Relaxed structures: Imma Zn2SnO4(001) [spinel (100)] on P63mc InN(11-20)

1 cell of Zn2SnO4(001) on 1 of InN(11-20), with [100] along [0001]; the film is strained by −1.7% and −4.4% in the plane and +3.6% along its normal. The learned potential PET-MAD placed the film on the substrate, for up to three pairs of terminations. DFT then relaxed up to 6 Å on each side of the interface, with the rest of the substrate held and the rest of the film rigid, and the same atoms of each slab alone.

The interface (26 In, 26 N, 48 O, 12 Sn and 24 Zn atoms), relaxed in r2SCAN+rVV10:
136
Lattice="5.723 0 0 0 6.1322 0 0 0 61.44" pbc="T T F"
N 0.712 1.997 6.585
N 3.573 4.13 6.588
In 2.737 2.245 6.835
In 5.599 3.882 6.838
In 0.01 0.993 8.338
In 2.872 5.137 8.34
N 3.57 1.031 8.383
N 0.709 5.1 8.383
N 0.695 2.032 10.139
N 3.556 4.099 10.14
In 2.865 2.053 10.177
In 0.003 4.077 10.177
In 0.011 1.022 11.918
N 3.566 1.022 11.918
N 0.705 5.11 11.918
In 2.872 5.11 11.918
N 0.705 2.044 13.689
In 2.872 2.044 13.689
In 0.011 4.088 13.689
N 3.566 4.088 13.689
In 0.011 1.022 15.459
N 3.566 1.022 15.459
N 0.705 5.11 15.459
In 2.872 5.11 15.459
N 0.705 2.044 17.229
In 2.872 2.044 17.229
In 0.011 4.088 17.229
N 3.566 4.088 17.229
In 0.011 1.022 18.999
N 3.566 1.022 18.999
N 0.705 5.11 18.999
In 2.872 5.11 18.999
N 0.705 2.044 20.77
In 2.872 2.044 20.77
In 0.011 4.088 20.77
N 3.566 4.088 20.77
In 0.011 1.022 22.54
N 3.566 1.022 22.54
N 0.705 5.11 22.54
In 2.872 5.11 22.54
N 0.706 2.043 24.301
In 2.867 2.086 24.255
N 3.572 4.117 24.301
In 0.018 4.093 24.353
N 3.613 1.07 26.021
In 2.845 5.205 26.022
In 0.039 1 26.099
N 0.692 5.087 26.179
In 2.845 2.279 27.573
N 0.805 2.071 27.737
N 3.581 4.216 27.724
In 5.685 4.049 27.997
Zn 3.061 4.912 29.448
Zn 0.793 1.489 29.666
O 4.987 0.082 29.778
O 5.359 3.217 29.983
O 2.253 0.286 30.296
Zn 4.012 1.732 30.339
O 2.517 3.126 30.262
Zn 5.205 4.794 31.126
O 0.884 1.693 32.329
O 3.696 1.684 32.348
Sn 2.258 3.213 32.293
Sn 2.258 0.188 32.361
O 0.915 4.766 32.416
O 3.644 4.779 32.367
Zn 5.174 1.692 33.692
O 2.301 0.086 34.404
O 2.305 3.287 34.358
Zn 0.897 4.747 34.62
Zn 3.733 4.751 34.552
O 5.163 0.071 34.785
O 5.163 3.309 34.787
Zn 2.287 1.697 35.519
Sn 5.148 0.164 36.824
Sn 5.148 3.23 36.825
O 0.815 4.763 36.793
O 3.76 4.763 36.793
O 0.815 1.697 36.857
O 3.759 1.697 36.857
Zn 2.287 4.763 38.131
O 5.15 0.239 38.876
O 5.15 3.154 38.876
Zn 0.859 1.696 39.067
Zn 3.72 1.696 39.071
O 2.288 0.238 39.26
O 2.288 3.155 39.26
Zn 5.149 4.763 40.006
Sn 2.287 0.164 41.312
O 0.898 1.697 41.28
O 3.676 1.697 41.281
Sn 2.287 3.23 41.311
O 0.898 4.763 41.344
O 3.676 4.763 41.344
Zn 5.149 1.697 42.618
O 2.288 0.088 43.364
O 2.288 3.305 43.364
Zn 0.858 4.762 43.558
Zn 3.72 4.762 43.554
O 5.15 0.089 43.748
O 5.15 3.304 43.748
Zn 2.287 1.697 44.493
Sn 5.148 0.164 45.799
O 0.815 1.697 45.831
O 3.759 1.697 45.831
Sn 5.148 3.23 45.8
O 0.815 4.763 45.768
O 3.76 4.763 45.768
Zn 2.287 4.763 47.105
O 5.15 0.239 47.851
O 5.15 3.154 47.851
Zn 0.859 1.696 48.041
Zn 3.72 1.696 48.045
O 2.288 0.238 48.235
O 2.288 3.155 48.235
Zn 5.149 4.763 48.981
O 0.904 1.695 50.218
O 3.669 1.695 50.219
Sn 2.287 0.162 50.287
Sn 2.287 3.228 50.287
O 0.902 4.761 50.321
O 3.671 4.761 50.32
Zn 5.149 1.695 51.524
O 2.284 0.108 52.348
O 2.283 3.28 52.348
Zn 0.876 4.761 52.535
Zn 3.69 4.761 52.54
O 5.145 0.087 52.607
O 5.145 3.304 52.607
Zn 2.287 1.694 53.551
Sn 5.147 0.162 54.622
Sn 5.147 3.227 54.623
O 0.75 4.761 54.745
O 3.819 4.76 54.746
O 0.756 1.695 54.845
O 3.814 1.695 54.849

The strained slab of Imma Zn2SnO4(001) [spinel (100)] alone (48 O, 12 Sn and 24 Zn atoms), relaxed in r2SCAN+rVV10:
84
Lattice="5.723 0 0 0 6.1322 0 0 0 38.4" pbc="T T F"
Zn 1.471 4.856 6.633
O 5.643 5.951 6.643
O 5.121 2.966 6.81
Zn 3.72 1.789 6.989
Zn 0.692 1.578 7.086
O 2.51 0.339 7.223
O 2.181 3.183 7.194
Zn 4.927 4.614 7.845
O 0.886 1.664 9.249
Sn 2.324 0.181 9.291
O 3.666 1.738 9.277
Sn 2.235 3.225 9.276
O 3.66 4.738 9.308
O 0.909 4.79 9.256
Zn 5.14 1.699 10.599
O 2.287 0.085 11.329
O 2.25 3.307 11.322
Zn 3.69 4.747 11.54
Zn 0.829 4.776 11.485
O 5.134 0.085 11.71
O 5.133 3.312 11.711
Zn 2.288 1.699 12.448
O 0.815 4.765 13.723
O 3.76 4.765 13.723
Sn 5.149 0.166 13.754
O 0.815 1.699 13.786
O 3.76 1.699 13.786
Sn 5.149 3.232 13.755
Zn 2.288 4.765 15.06
O 5.151 0.241 15.806
O 5.15 3.156 15.806
Zn 0.859 1.698 15.996
Zn 3.72 1.698 16
O 2.289 0.24 16.19
O 2.288 3.157 16.19
Zn 5.149 4.765 16.936
Sn 2.287 0.166 18.242
O 0.898 1.699 18.21
O 3.677 1.699 18.21
Sn 2.287 3.232 18.241
O 0.898 4.765 18.274
O 3.677 4.765 18.274
Zn 5.149 1.699 19.548
O 2.289 0.09 20.293
O 2.289 3.307 20.293
Zn 0.859 4.764 20.488
Zn 3.721 4.764 20.484
O 5.15 0.091 20.677
O 5.151 3.306 20.677
Zn 2.288 1.699 21.423
Sn 5.149 0.166 22.728
Sn 5.149 3.232 22.73
O 0.815 4.765 22.698
O 3.76 4.765 22.697
O 0.815 1.699 22.761
O 3.76 1.699 22.761
Zn 2.288 4.765 24.035
O 5.151 0.241 24.781
O 5.15 3.156 24.781
Zn 0.859 1.698 24.971
Zn 3.72 1.698 24.975
O 2.289 0.24 25.165
O 2.288 3.157 25.165
Zn 5.149 4.765 25.91
O 0.904 1.697 27.147
O 3.67 1.697 27.148
Sn 2.288 0.164 27.216
Sn 2.287 3.23 27.216
O 3.671 4.763 27.25
O 0.902 4.763 27.251
Zn 5.149 1.697 28.454
O 2.284 0.11 29.278
O 2.284 3.283 29.278
O 5.145 0.089 29.537
O 5.146 3.306 29.537
Zn 0.876 4.763 29.465
Zn 3.691 4.763 29.469
Zn 2.288 1.696 30.48
Sn 5.147 0.164 31.552
Sn 5.147 3.229 31.553
O 0.751 4.763 31.675
O 3.819 4.762 31.675
O 0.756 1.697 31.774
O 3.815 1.697 31.778

The interface (26 In, 26 N, 48 O, 12 Sn and 24 Zn atoms), relaxed in r2SCAN+rVV10:
136
Lattice="5.723 0 0 0 6.1322 0 0 0 61.44" pbc="T T F"
N 0.712 1.997 6.556
N 3.573 4.13 6.559
In 2.737 2.245 6.805
In 5.599 3.882 6.808
In 0.01 0.993 8.308
In 2.872 5.137 8.31
N 3.57 1.031 8.353
N 0.709 5.1 8.354
N 0.695 2.032 10.11
In 2.865 2.053 10.147
In 0.003 4.077 10.148
N 3.556 4.099 10.11
In 0.011 1.022 11.889
N 3.566 1.022 11.889
N 0.705 5.11 11.889
In 2.872 5.11 11.889
N 0.705 2.044 13.659
In 2.872 2.044 13.659
In 0.011 4.088 13.659
N 3.566 4.088 13.659
In 0.011 1.022 15.43
N 3.566 1.022 15.43
N 0.705 5.11 15.43
In 2.872 5.11 15.43
N 0.705 2.044 17.2
In 2.872 2.044 17.2
In 0.011 4.088 17.2
N 3.566 4.088 17.2
In 0.011 1.022 18.97
N 3.566 1.022 18.97
N 0.705 5.11 18.97
In 2.872 5.11 18.97
N 0.705 2.044 20.74
In 2.872 2.044 20.74
In 0.011 4.088 20.74
N 3.566 4.088 20.74
In 0.011 1.022 22.51
N 3.566 1.022 22.51
N 0.705 5.11 22.51
In 2.872 5.11 22.51
In 0.012 4.046 24.233
N 0.694 2.008 24.294
In 2.866 2.045 24.3
N 3.575 4.092 24.27
In 5.671 0.932 26.029
N 0.796 5.08 25.974
N 3.51 1.069 26.099
In 2.955 5.138 26.078
In 0.154 3.872 27.555
N 3.761 4.035 27.71
N 0.552 1.833 27.833
In 2.679 2.02 27.934
O 3.358 0.458 29.3
Sn 5.013 1.586 29.785
Sn 4.101 4.704 29.767
O 0.092 3.413 29.914
O 0.124 5.921 29.897
O 3.063 2.959 29.986
Zn 1.609 3.158 31.247
O 4.613 1.526 31.836
O 4.246 4.796 31.837
Zn 0.176 6.061 31.98
Zn 3.119 0.217 32.229
O 1.618 1.491 32.28
O 1.57 4.752 32.323
Zn 4.383 3.148 32.946
O 0.142 0.058 34.297
O 2.925 0.091 34.318
Sn 1.495 1.606 34.326
O 0.131 3.149 34.33
O 2.922 3.123 34.341
Sn 1.545 4.672 34.342
Zn 4.399 0.071 35.631
O 1.539 1.679 36.377
O 1.538 4.594 36.377
Zn 0.109 3.136 36.571
Zn 2.971 3.136 36.567
O 4.401 1.678 36.761
O 4.4 4.595 36.761
Zn 1.537 0.071 37.506
O 0.065 0.071 38.844
O 3.01 0.071 38.844
Sn 4.399 1.604 38.813
O 0.065 3.137 38.781
O 3.01 3.137 38.781
Sn 4.399 4.67 38.812
Zn 1.538 3.137 40.118
O 4.4 1.528 40.864
O 4.401 4.745 40.864
Zn 0.109 0.07 41.054
Zn 2.97 0.07 41.058
O 1.538 1.529 41.248
O 1.539 4.744 41.248
Zn 4.399 3.137 41.993
O 0.148 0.071 43.268
O 2.926 0.071 43.268
Sn 1.537 1.604 43.299
O 0.148 3.137 43.331
O 2.927 3.137 43.332
Sn 1.537 4.67 43.3
Zn 4.399 0.071 44.606
O 1.539 1.679 45.351
O 1.538 4.594 45.351
Zn 0.109 3.136 45.545
Zn 2.971 3.136 45.542
O 4.401 1.678 45.735
O 4.4 4.595 45.735
Zn 1.537 0.071 46.481
O 0.065 0.071 47.819
O 3.01 0.071 47.819
Sn 4.399 1.604 47.787
O 0.065 3.137 47.755
O 3.01 3.137 47.755
Sn 4.399 4.67 47.786
Zn 1.538 3.137 49.093
O 4.4 1.528 49.839
O 4.401 4.745 49.839
Zn 0.109 0.07 50.029
Zn 2.97 0.07 50.033
O 1.538 1.522 50.201
O 1.538 4.752 50.201
Zn 4.398 3.136 50.949
Sn 1.539 1.619 52.246
Sn 1.539 4.651 52.247
O 0.178 0.069 52.296
O 2.899 0.07 52.279
O 0.155 3.135 52.266
O 2.921 3.135 52.273
Zn 4.372 0.07 53.724
O 1.533 1.797 54.364
O 1.534 4.475 54.366
Zn 3.127 3.136 54.514
Zn 5.667 3.136 54.488
O 4.402 1.685 54.711
O 4.403 4.589 54.712
Zn 1.424 0.07 54.885

The strained slab of Imma Zn2SnO4(001) [spinel (100)] alone (48 O, 12 Sn and 24 Zn atoms), relaxed in r2SCAN+rVV10:
84
Lattice="5.723 0 0 0 6.1322 0 0 0 38.4" pbc="T T F"
O 0.01 3.14 6.646
O 3.064 3.14 6.646
O 0.003 0.073 6.727
O 3.071 0.073 6.727
Sn 4.399 1.607 6.855
Sn 4.399 4.672 6.855
Zn 1.537 3.14 7.952
O 4.4 1.534 8.866
O 4.4 4.746 8.866
Zn 0.133 0.074 8.955
Zn 2.946 0.074 8.958
O 1.538 1.552 9.145
O 1.538 4.727 9.145
Zn 4.4 3.14 9.967
O 0.154 0.074 11.165
O 2.923 0.074 11.166
Sn 1.538 1.606 11.206
Sn 1.538 4.674 11.206
O 0.158 3.14 11.263
O 2.919 3.14 11.262
Zn 4.4 0.075 12.507
O 1.54 1.683 13.253
O 1.539 4.598 13.253
Zn 0.11 3.14 13.447
Zn 2.971 3.14 13.443
O 4.401 1.682 13.637
O 4.401 4.599 13.637
Zn 1.538 0.075 14.382
O 0.066 0.074 15.72
O 3.01 0.074 15.72
Sn 4.399 1.608 15.689
O 0.066 3.141 15.657
O 3.011 3.141 15.657
Sn 4.399 4.674 15.688
Zn 1.538 3.141 16.994
O 4.401 1.532 17.74
O 4.401 4.749 17.74
Zn 0.11 0.074 17.93
Zn 2.971 0.074 17.934
O 1.539 1.533 18.124
O 1.54 4.748 18.124
Zn 4.4 3.141 18.87
O 0.149 0.074 20.144
O 2.927 0.074 20.144
Sn 1.538 1.607 20.175
O 0.149 3.141 20.208
O 2.928 3.141 20.208
Sn 1.538 4.674 20.176
Zn 4.4 0.075 21.482
O 1.54 1.683 22.227
O 1.539 4.598 22.227
Zn 0.11 3.14 22.422
Zn 2.971 3.14 22.418
O 4.401 1.682 22.611
O 4.401 4.599 22.611
Zn 1.538 0.075 23.357
O 0.066 3.141 24.631
O 3.011 3.141 24.631
O 0.066 0.074 24.695
O 3.01 0.074 24.695
Sn 4.399 1.608 24.664
Sn 4.399 4.674 24.662
Zn 1.538 3.141 25.969
O 4.401 1.532 26.715
O 4.401 4.749 26.715
Zn 0.11 0.074 26.905
Zn 2.971 0.074 26.909
O 1.538 1.526 27.078
O 1.539 4.756 27.077
Zn 4.399 3.14 27.825
Sn 1.539 1.623 29.123
O 0.156 3.139 29.142
O 2.922 3.139 29.15
Sn 1.54 4.655 29.123
O 0.179 0.072 29.172
O 2.9 0.074 29.156
Zn 4.372 0.074 30.6
O 1.534 1.801 31.24
O 1.534 4.478 31.242
Zn 3.127 3.14 31.39
Zn 5.668 3.14 31.364
O 4.403 1.689 31.587
O 4.404 4.593 31.588
Zn 1.425 0.074 31.761
